Relaxed surfaces of Hf2Ta4Rh7AsSb6 (P1)

Miller indices refer to the conventional cell with roughly a = 7.5 Å, b = 7.5 Å, c = 7.5 Å, alpha = 99.6°, beta = 99.5°, gamma = 99.7°. A slab's termination, or an adsorbate's site, needn't be the most stable one. Unless it was free, the lattice is the bulk crystal's, which may come from another functional.

A (100) slab (2 As, 4 Hf, 14 Rh, 12 Sb and 8 Ta atoms), relaxed in r2SCAN with the first 15 atoms held:
40
Lattice="7.5187 0 0 -1.2568 7.4242 0 0 0 28.7404" pbc="T T F"
Sb 6.251 1.009 12.054
Ta 2.486 6.795 12.409
Rh 4.83 5.795 12.555
Sb -0.078 5.285 13.015
Ta 4.971 3.403 13.437
Rh -0.042 2.751 13.612
Sb 2.392 1.673 13.965
Rh 1.454 6.608 14.776
Sb 3.911 5.787 15.034
Hf 1.298 4.069 15.546
Rh 3.785 3.118 15.781
Sb 6.343 2.278 15.994
Ta 3.777 0.658 16.614
Sb -0.037 6.434 17.023
Rh 4.921 7.271 17.029
Rh 3.897 0.71 7.71
Sb 5.075 7.183 7.661
Hf 2.553 5.576 8.409
Sb 0.113 3.841 8.583
Rh 4.919 4.537 8.682
Ta 5.042 2.088 9.367
Rh -0.1 1.348 9.695
Sb 2.404 0.501 9.813
Hf 6.194 6.1 10.283
Rh 1.311 5.32 10.677
As 3.708 4.387 10.853
Ta 1.206 2.841 11.373
Rh 3.736 1.96 11.648
Hf 4.982 4.627 17.673
Rh 0.04 3.835 17.935
As 2.446 2.982 18.071
Ta -0.036 1.358 18.714
Rh 2.541 0.521 18.813
Sb 3.757 6.915 19.37
Ta 1.126 5.376 19.666
Rh 3.511 4.323 19.84
Sb 6.265 3.86 20.432
Ta 3.746 1.928 20.494
Rh 6.28 1.252 20.807
Sb 1.436 0.353 21.289

A (100) slab (4 As, 8 Hf, 28 Rh, 24 Sb and 16 Ta atoms), relaxed in r2SCAN with the first 32 atoms held:
80
Lattice="7.5299 0 0 2.5099 14.8265 0 0 0 29.5512" pbc="T T F"
Sb 1.207 1.082 12.054
Sb 2.462 8.495 12.054
Ta 7.539 3.828 12.409
Ta 8.794 11.241 12.409
Rh 6.162 1.684 12.555
Rh 7.417 9.097 12.555
Sb 6.479 6.608 13.015
Sb 7.734 14.021 13.015
Ta 3.78 1.944 13.437
Ta 5.035 9.357 13.437
Rh 3.974 6.995 13.612
Rh 5.229 14.408 13.612
Sb 2.505 4.776 13.965
Sb 3.76 12.189 13.965
Rh 7.528 4.877 14.776
Rh 8.783 12.29 14.776
Sb 6.308 2.592 15.034
Sb 7.563 10.005 15.034
Hf 5.051 5.455 15.546
Hf 6.306 12.868 15.546
Rh 3.698 3.161 15.781
Rh 4.953 10.574 15.781
Sb 2.442 0.779 15.994
Sb 3.697 8.192 15.994
Ta 1.273 3.579 16.614
Ta 2.528 10.992 16.614
Rh 7.602 1.348 17.029
Sb 7.605 6.376 17.023
Rh 8.857 8.761 17.029
Sb 8.859 13.789 17.023
Hf 4.994 1.709 17.621
Hf 6.249 9.122 17.621
Sb 7.478 1.191 7.661
Rh 1.307 3.426 7.716
Sb 8.871 8.855 7.793
Hf 6.34 3.95 8.417
Hf 7.611 11.389 8.46
Sb 5.046 6.672 8.582
Sb 6.271 14.056 8.587
Rh 4.908 1.791 8.693
Rh 6.105 9.255 8.697
Ta 2.463 2.07 9.372
Ta 3.675 9.552 9.353
Rh 2.639 7.293 9.732
Sb 2.602 12.281 9.716
Rh 3.846 14.666 9.705
Sb 1.362 4.968 9.798
Hf 6.249 0.261 10.288
Hf 7.49 7.707 10.28
Rh 6.292 5.233 10.675
Rh 7.527 12.641 10.694
As 4.963 3.019 10.852
As 6.215 10.441 10.861
Ta 3.86 5.744 11.371
Ta 5.098 13.159 11.377
Rh 2.563 3.401 11.646
Rh 3.818 10.806 11.65
Rh 5.027 6.727 17.923
Rh 6.266 14.162 17.935
As 3.783 4.499 18.058
As 5.047 11.901 18.07
Ta 2.599 7.207 18.711
Ta 3.847 14.627 18.717
Rh 1.345 4.823 18.812
Rh 2.62 12.224 18.84
Sb 7.444 2.561 19.357
Sb 8.701 9.929 19.37
Ta 7.585 12.685 19.589
Ta 6.363 5.397 19.671
Rh 4.929 3.243 19.816
Rh 6.144 10.52 19.818
Sb 3.984 0.708 20.385
Sb 5.243 7.945 20.435
Ta 2.529 3.435 20.503
Ta 3.772 10.748 20.5
Rh 1.426 1.014 20.818
Rh 2.673 8.39 20.817
Sb 1.344 5.939 21.297
Sb 2.805 13.344 21.355
Rh 7.731 13.626 21.66

A (010) slab (2 As, 4 Hf, 14 Rh, 12 Sb and 8 Ta atoms), relaxed in r2SCAN with the first 15 atoms held:
40
Lattice="7.5187 0 0 1.2417 7.4263 0 0 0 28.7257" pbc="T T F"
Sb 1.179 1.027 12.024
Hf 7.498 3.812 12.314
Rh 6.087 1.58 12.43
Sb 6.409 6.576 12.92
Ta 3.743 1.923 13.381
Rh 3.952 6.994 13.673
Sb 2.461 4.757 13.952
Rh 7.419 4.919 14.774
Sb 6.251 2.6 14.916
Ta 5.019 5.488 15.485
Rh 3.74 3.209 15.774
Sb 2.392 0.861 15.948
Ta 1.232 3.612 16.567
Rh 7.477 1.422 16.934
Sb 7.585 6.42 16.948
Sb 7.383 1.287 7.62
Rh 1.143 3.533 7.639
Ta 6.265 4.021 8.371
Sb 5.001 6.757 8.53
Rh 4.944 1.869 8.687
Ta 2.443 2.144 9.288
Rh 2.487 7.377 9.566
Sb 1.334 4.995 9.732
Ta 6.215 0.273 10.228
Rh 6.283 5.3 10.486
As 4.95 3.06 10.824
Hf 3.807 5.765 11.314
Rh 2.544 3.348 11.582
Ta 4.969 1.728 17.564
Rh 5.044 6.81 17.745
As 3.781 4.562 18.008
Hf 2.557 7.258 18.694
Rh 1.309 4.8 18.753
Sb 7.384 2.551 19.289
Hf 6.305 5.399 19.634
Rh 4.842 3.122 19.692
Sb 3.925 0.635 20.307
Ta 2.466 3.426 20.457
Rh 1.393 1.13 20.861
Sb 1.395 5.95 21.288

A (001) slab (2 As, 4 Hf, 14 Rh, 12 Sb and 8 Ta atoms), relaxed in r2SCAN with the first 15 atoms held:
40
Lattice="7.5299 0 0 -1.2606 7.4231 0 0 0 28.8314" pbc="T T F"
Sb 6.308 1.036 12.098
Ta 2.519 6.766 12.416
Rh 4.901 5.85 12.496
Sb -0.054 5.239 12.987
Hf 4.994 3.397 13.476
Rh 0.072 2.745 13.713
Sb 2.442 1.618 14.066
Rh 1.459 6.469 14.766
Sb 3.963 5.807 15.027
Ta 1.324 4.042 15.57
Rh 3.749 3.231 15.902
Sb 6.35 2.266 16.049
Hf 3.796 0.635 16.659
Sb -0.011 6.374 17.011
Rh 5.012 7.189 17.073
Rh 3.843 0.338 7.652
Sb 5.107 7.132 7.696
Ta 2.574 5.475 8.498
Sb 0.101 3.83 8.666
Rh 4.928 4.658 8.785
Hf 5.036 2.051 9.336
Rh -0.038 1.262 9.728
Sb 2.433 0.425 9.807
Ta 6.258 6.127 10.334
Rh 1.333 5.277 10.672
As 3.741 4.33 10.925
Ta 1.248 2.781 11.424
Rh 3.695 1.866 11.681
Ta 5.015 4.655 17.672
Rh 0.038 3.827 17.891
As 2.446 2.944 18.132
Ta 0.011 1.319 18.732
Rh 2.483 0.444 18.884
Sb 3.771 6.95 19.376
Ta 1.159 5.349 19.668
Rh 3.575 4.373 19.769
Sb 6.253 3.79 20.344
Hf 3.714 1.915 20.633
Rh 6.414 1.198 20.841
Sb 1.381 0.11 21.347

A (1-32) slab (5 As, 10 Hf, 35 Rh, 30 Sb and 20 Ta atoms), relaxed in r2SCAN with the first 20 atoms held:
100
Lattice="10.6474 0 0 3.5673 17.5476 0 0 0 23.9996" pbc="T T F"
Rh 11.575 17.448 11.847
Sb 1.904 5.065 11.881
Ta 3.541 2.512 12.041
Sb 5.302 7.48 11.96
Rh 8.013 7.51 11.996
Ta 10.626 7.533 12.022
Sb 8.806 10.105 12.006
Rh 4.199 12.612 12.038
Ta 10.703 15.045 11.995
Rh 8.122 15.223 12.002
Sb 5.394 0.134 12.127
Sb 8.837 2.433 12.128
Rh 0.96 2.515 12.109
Ta 7.147 5.028 12.056
Rh 11.51 10.022 12.116
Hf 3.54 10.053 12.069
As 12.373 12.516 12.057
Sb 5.455 14.938 12.101
Hf 3.615 17.517 12.053
Rh 4.567 4.886 12.152
Sb 1.668 5.277 7.418
Sb 8.909 10.104 7.35
Sb 5.279 7.613 7.483
Sb 12.455 12.597 7.518
Sb 8.809 2.638 7.574
As 5.102 0.079 7.684
Rh 1.074 2.687 7.749
Sb 5.396 14.898 7.682
Rh 7.625 0.112 7.816
Ta 3.56 2.578 7.801
Rh 4.368 4.922 7.812
Hf 7.03 5.035 7.788
Ta 10.635 7.533 7.845
Rh 11.679 9.92 7.786
Ta 3.668 10.003 7.824
Ta 7.164 12.471 7.767
Hf 10.599 15.062 7.796
Rh 8.07 7.503 7.858
Rh 4.542 12.376 7.855
Rh 8.032 14.964 7.877
Rh 8.054 11.172 9.672
Sb 12.579 16.366 9.676
Sb 1.696 1.181 9.796
Ta 7.055 1.266 9.818
Hf 10.652 3.775 9.804
Ta 7.157 8.737 9.795
Rh 4.56 8.934 9.842
Hf 10.751 11.22 9.805
Ta 3.545 13.77 9.838
Ta 7.175 16.324 9.84
Rh 4.392 1.308 9.869
Sb 5.276 3.833 9.906
As 8.819 6.233 9.892
Rh 11.29 6.36 9.886
Sb 1.918 8.653 9.91
Rh 11.583 13.822 9.927
Rh 4.58 16.159 9.921
Rh 7.929 3.811 9.952
Sb 8.857 13.682 9.997
Sb 5.471 11.369 10.054
Sb 5.472 11.383 14.046
Rh 11.574 6.163 14.083
Sb 8.832 13.706 14.083
Sb 12.37 16.36 14.101
As 1.744 1.168 14.161
Rh 4.206 1.327 14.207
Ta 10.695 3.747 14.203
Rh 8.102 3.984 14.193
Ta 7.078 8.766 14.218
Rh 4.483 8.854 14.222
Ta 3.524 13.802 14.241
Rh 11.54 13.819 14.168
Rh 4.38 16.295 14.25
Sb 5.49 3.607 14.255
Hf 3.639 6.216 14.301
Sb 8.986 6.44 14.334
Sb 12.386 8.683 14.295
Rh 8.098 11.162 14.333
Ta 10.723 11.284 14.272
Hf 7.112 16.298 14.304
Rh 0.936 2.299 16.163
Ta 3.671 10.059 16.22
Rh 4.466 12.474 16.196
Ta 10.668 15.108 16.219
Rh 11.586 17.457 16.216
Ta 14.139 17.515 16.249
Ta 3.524 2.42 16.258
Rh 4.488 4.879 16.327
Hf 7.1 5.088 16.331
Rh 7.628 7.714 16.286
Rh 11.725 10.269 16.253
Rh 8.124 14.999 16.29
Sb 1.783 4.863 16.381
As 5.122 7.603 16.442
Hf 7.154 12.497 16.362
Sb 8.86 2.548 16.509
Sb 5.269 0.131 16.616
Sb 9.013 10.081 16.589
Sb 12.425 12.798 16.625
Sb 5.261 15.12 16.609

A (01-1) slab (2 As, 4 Hf, 14 Rh, 12 Sb and 8 Ta atoms), relaxed in r2SCAN with the first 17 atoms held:
40
Lattice="7.5294 0 0 2.5006 9.385 0 0 0 25.7931" pbc="T T F"
Ta 7.516 8.055 10.811
Rh 3.818 0.957 10.875
Sb 2.447 3.365 10.919
Rh 7.394 2.922 11.484
Hf 1.252 0.616 11.655
Sb 6.435 5.374 11.672
Ta 5.024 2.641 12.41
Rh 3.955 4.997 12.359
Sb 2.487 7.236 12.546
Rh 7.468 7.296 13.247
As 3.725 0.051 13.297
Sb 7.547 2.111 14.039
Hf 5.034 6.739 14.115
Rh 3.758 9.092 14.169
Rh 5.008 1.65 14.88
Sb 3.692 4.021 14.856
Ta 8.77 8.747 14.896
Rh 6.145 2.603 7.634
As 4.908 4.684 7.768
Sb 8.735 6.63 8.348
Hf 3.737 2.033 8.461
Rh 2.484 4.309 8.509
Sb 5 8.749 9.017
Ta 7.463 4.027 9.17
Rh 6.224 6.322 9.24
Sb 6.34 1.198 9.837
Ta 3.795 6.015 9.973
Rh 2.504 8.235 10.072
Sb 7.598 5.881 15.536
Ta 2.546 1.309 15.76
Rh 1.253 3.557 15.839
Ta 6.308 3.295 16.601
Rh 5.115 5.609 16.619
Sb 3.668 7.992 16.675
Rh 8.618 7.618 17.192
Hf 2.486 5.227 17.405
Sb 5.184 0.768 17.511
Ta 6.293 7.391 17.925
Rh 2.615 0.339 17.983
Sb 1.12 2.669 18.322

A (10-1) slab (2 As, 4 Hf, 14 Rh, 12 Sb and 8 Ta atoms), relaxed in r2SCAN with the first 17 atoms held:
40
Lattice="7.5299 0 0 -2.5156 9.3928 0 0 0 25.7994" pbc="T T F"
Ta 6.284 0.647 10.891
Rh 2.494 7.795 10.901
Sb 1.187 5.353 10.985
Rh 1.321 0.316 11.719
Ta 2.525 2.635 11.7
Sb 5.095 7.298 11.741
Rh 4.907 2.116 12.459
As 1.226 9.328 12.557
Sb -0.048 2.109 13.242
Rh 1.465 4.265 13.418
Hf 2.541 6.737 13.389
Sb 3.969 4.047 14.096
Ta -1.237 8.75 14.166
Rh 5.018 6.505 14.324
Sb -0.005 5.941 14.915
Hf 5 1.32 14.978
Rh 1.188 8.37 15.017
Sb -0.969 6.495 7.372
Hf 3.806 2.042 7.785
Rh 0.133 8.979 7.818
Sb 2.722 8.696 8.267
Rh 6.231 1.83 8.622
Ta 0.018 4.118 8.554
Hf 3.775 6.087 9.133
Sb 1.22 1.315 9.152
Rh 2.493 3.693 9.298
Rh -1.208 5.817 9.927
Ta 0.065 8.086 10.044
Sb 5.056 3.509 10.226
Rh 0.123 1.075 15.706
Ta 1.334 3.324 15.835
Sb 3.827 8.177 15.933
Rh 3.723 3.091 16.594
Ta 4.976 5.381 16.641
Sb 2.541 0.59 16.868
Rh 0.008 5.151 17.319
Ta 1.264 7.324 17.308
Sb 6.306 2.792 17.379
As 2.408 4.727 18.052
Rh 3.589 6.84 18.152

A (-111) slab (3 As, 6 Hf, 21 Rh, 18 Sb and 12 Ta atoms), relaxed in r2SCAN with the first 27 atoms held:
60
Lattice="9.7163 0 0 2.9244 9.2736 0 0 0 29.4852" pbc="T T F"
Rh 5.884 2.084 12.007
As 8.69 6.392 12
Ta 1.944 5.487 12.328
Rh 2.144 0.424 12.406
Sb 4.863 4.503 12.571
Hf 7.792 3.694 13.025
Rh 10.556 7.696 12.971
Sb 0.969 2.657 13.35
Ta 3.942 1.805 13.653
Rh 6.748 6.044 13.754
Sb 6.994 0.834 14.003
Rh 2.951 4.138 14.461
Sb 5.736 8.397 14.613
Hf 8.742 7.437 14.875
Sb 11.751 6.614 15.125
Rh 8.726 2.493 15.204
Ta 4.861 5.557 15.539
Rh 4.887 0.589 15.721
Sb 7.786 4.787 15.999
Ta 10.729 3.789 16.203
As 3.832 2.817 16.507
Rh 3.95 7.783 16.515
Ta 6.803 1.912 16.836
Rh 9.927 6.123 16.913
Sb 9.722 0.928 17.078
Hf 2.935 0.119 17.532
Rh 5.698 4.122 17.478
Rh 10.426 5.715 7.675
Sb 9.68 8.162 8.12
Hf 2.893 7.149 8.64
Sb 5.826 6.365 8.756
Ta 8.641 5.412 9.267
Rh 8.724 0.243 9.392
Sb 2.061 4.299 9.405
Sb 7.758 2.74 9.984
Rh 7.844 7.7 10.078
Hf 1.048 1.752 10.381
Sb 3.929 0.92 10.526
Rh 3.802 6.01 10.673
Ta 9.72 9.158 11.018
Rh 9.755 4.174 11.282
Sb 2.962 8.35 11.529
Ta 5.852 7.348 11.665
Sb 8.693 8.297 17.868
Ta 11.643 7.48 18.102
Rh 1.902 2.438 18.278
Sb 5.097 6.486 18.575
Rh 7.752 0.584 18.847
Sb 10.558 4.789 19.258
Hf 3.848 3.844 19.375
Sb 6.985 3.174 19.672
Rh 6.66 8.444 19.659
Ta 9.571 2.248 19.871
Ta 3.906 8.744 19.907
Rh 2.825 6.419 20.071
Ta 5.862 0.429 20.499
Sb 2.859 1.354 20.953
As 11.092 8.518 21.125
Rh 5.097 2.565 21.34
Rh 0.355 0.824 21.757
